Relaxed structures from a DFT study of gaseous SnCl3(OSiH3); name: trichloro(siloxo)tin

They can include metastable forms and fragments. An ion may have rearranged or come apart. Learned potentials proposed many of the starting structures.

The neutral form of SnCl3(OSiH3) (3 Cl, 3 H, 1 O, 1 Si and 1 Sn atoms, singlet), relaxed in ωB97X-D3(BJ):
9
pbc="F F F"
Sn -0.629 0.532 1.325
Cl 0.415 -0.031 3.266
Cl -2.242 -1.002 0.827
Cl -1.537 2.608 1.514
Si 0.798 -0.445 -1.415
O 0.65 0.541 -0.098
H 0.835 -1.866 -0.988
H 2.06 -0.086 -2.096
H -0.35 -0.251 -2.334

The cation of SnCl3(OSiH3) (3 Cl, 3 H, 1 O, 1 Si and 1 Sn atoms, charge +1, doublet), relaxed in ωB97X-D3(BJ):
9
pbc="F F F"
Sn -0.131 -1.694 -0.345
Cl 0.609 -2.928 1.371
Cl 1.397 -1.142 -1.904
Cl -2.198 -2.079 -1.114
Si 0.208 1.664 0.508
O -0.361 0.137 0.605
H -0.827 1.691 -0.69
H -0.268 2.536 1.589
H 1.571 1.814 -0.02

The anion of SnCl3(OSiH3) (3 Cl, 3 H, 1 O, 1 Si and 1 Sn atoms, charge -1, doublet), relaxed in ωB97X-D3(BJ):
9
pbc="F F F"
Sn 0.482 -0.521 -1.624
Cl -1.134 0.998 -2.526
Cl 2.631 0.306 -2.542
Cl -0.951 -2.36 -0.717
Si -0.215 0.299 1.465
O 0.736 0.315 0.154
H -1.666 0.415 1.154
H -0.027 -0.918 2.307
H 0.144 1.466 2.328

The neutral form of SnCl2(OSiH3) (2 Cl, 3 H, 1 O, 1 Si and 1 Sn atoms, doublet), relaxed in ωB97X-D3(BJ):
8
pbc="F F F"
Sn 1.36 -1.349 -0.045
Cl 0.774 -3.494 -0.69
Cl 1.075 -1.144 2.253
Si -0.656 1.222 -0.29
O 0.019 -0.183 -0.828
H -1.07 2.019 -1.467
H -1.835 0.932 0.56
H 0.333 1.996 0.506

The cation of SnCl2(OSiH3) (2 Cl, 3 H, 1 O, 1 Si and 1 Sn atoms, charge +1, singlet), relaxed in ωB97X-D3(BJ):
8
pbc="F F F"
Sn 0.408 -1.67 0.298
Cl 0.6 -1.508 2.506
Cl 0.763 -3.595 -0.739
Si -0.375 1.454 -0.399
O -0.057 -0.196 -0.737
H -1.736 1.705 -0.895
H -0.273 1.594 1.07
H 0.67 2.214 -1.104

The anion of SnCl2(OSiH3) (2 Cl, 3 H, 1 O, 1 Si and 1 Sn atoms, charge -1, singlet), relaxed in ωB97X-D3(BJ):
8
pbc="F F F"
Sn 1.701 -1.445 -0.037
Cl -0.201 -2.95 -0.472
Cl 1.055 -0.875 2.277
Si -0.499 1.029 -0.339
O 0.801 0.2 -0.814
H -1.106 1.73 -1.518
H -1.577 0.2 0.265
H -0.173 2.112 0.639
